Relaxed structures: In0.1875Al0.6875Ga0.125As/GaAs0.8125Sb0.1875 on GaAs(001)

Each layer is strained to the substrate's lattice, and an alloy is one quasirandom cell.

A superlattice of the two layers (Al17As44Ga26In5Sb4), relaxed in r2SCAN:
96
Lattice="7.9917 0 0 0 7.9917 0 0 0 34.9191" pbc="T T T"
Al 7.972 4.002 0.711
In 7.97 7.976 0.71
Al 4.019 0.089 0.778
Al 4.015 3.913 0.777
As 1.981 4.077 2.124
As 6.012 3.967 2.212
As 2.08 7.912 2.214
As 5.915 0.032 2.301
Al 5.975 5.979 3.637
In 1.985 2.02 3.71
Al 5.998 2.016 3.717
Al 2.013 5.975 3.667
As 4.013 5.978 5.093
As 7.97 5.984 5.069
As 4.088 2.006 5.224
As 7.893 2 5.239
Al 4.025 4.029 6.566
Al 7.953 4.038 6.578
Ga 7.951 7.942 6.573
Al 4.024 7.952 6.559
As 2.005 4.093 7.916
As 1.998 7.899 7.935
As 5.976 4.009 8.028
As 5.98 7.979 8.046
Ga 2.013 5.984 9.447
In 2.016 2.01 9.458
Al 5.974 2.011 9.459
Al 5.977 5.982 9.452
As 7.98 5.902 10.824
As 7.89 2.094 10.94
As 4.011 5.997 10.904
As 4.096 1.994 11.023
Al 4.026 4.034 12.38
Al 7.957 4.036 12.387
Al 4.029 7.955 12.389
In 7.952 7.957 12.402
As 1.998 4.106 13.743
As 2.1 7.887 13.845
As 5.988 4.027 13.868
As 5.883 7.975 13.971
In 2.032 2.027 15.298
Al 5.967 2.026 15.311
Al 2.016 5.97 15.324
Al 5.976 5.976 15.362
As 7.902 2.003 16.773
As 0.009 5.989 16.75
As 3.987 5.97 16.79
As 4.093 2.021 16.859
Ga 7.98 0.01 18.174
Ga 7.979 3.986 18.185
Ga 4.009 7.976 18.213
Ga 4.008 4.011 18.257
As 1.984 0.024 19.599
As 6.011 0.002 19.629
As 1.976 3.974 19.616
As 6.017 3.995 19.647
Ga 1.919 5.998 20.98
Ga 6.078 5.998 21.022
Ga 2.002 1.995 21.073
Ga 5.992 1.995 21.075
As 0.002 1.996 22.48
As 3.997 1.997 22.527
As 0.013 5.996 22.483
Sb 3.988 5.995 22.525
Ga 0.005 0.004 23.895
Ga 0.005 3.992 23.895
Ga 3.995 0.086 24.043
Ga 3.995 3.91 24.043
As 1.944 0.016 25.383
As 6.052 0.014 25.379
As 1.946 3.98 25.388
As 6.05 3.982 25.384
Ga 1.891 1.995 26.808
Ga 6.104 1.995 26.808
Ga 1.909 5.997 26.792
Ga 6.088 5.997 26.793
As 0.004 1.996 28.316
Sb 3.995 1.984 28.311
As 0.003 5.996 28.32
Sb 3.997 6.006 28.321
Ga 0.005 3.978 29.744
Ga 0.005 0.018 29.752
Ga 3.994 3.99 29.905
Ga 3.994 0.003 29.954
As 1.962 3.977 31.241
As 6.032 3.967 31.224
As 1.942 0.015 31.278
As 6.053 0.024 31.263
Ga 1.91 5.976 32.641
Ga 6.084 5.975 32.597
Ga 1.988 2.012 32.72
Ga 6.007 2.013 32.717
As 0 2.09 34.131
As 7.97 5.892 34.097
Sb 4.02 5.997 34.141
As 3.998 2.001 34.17
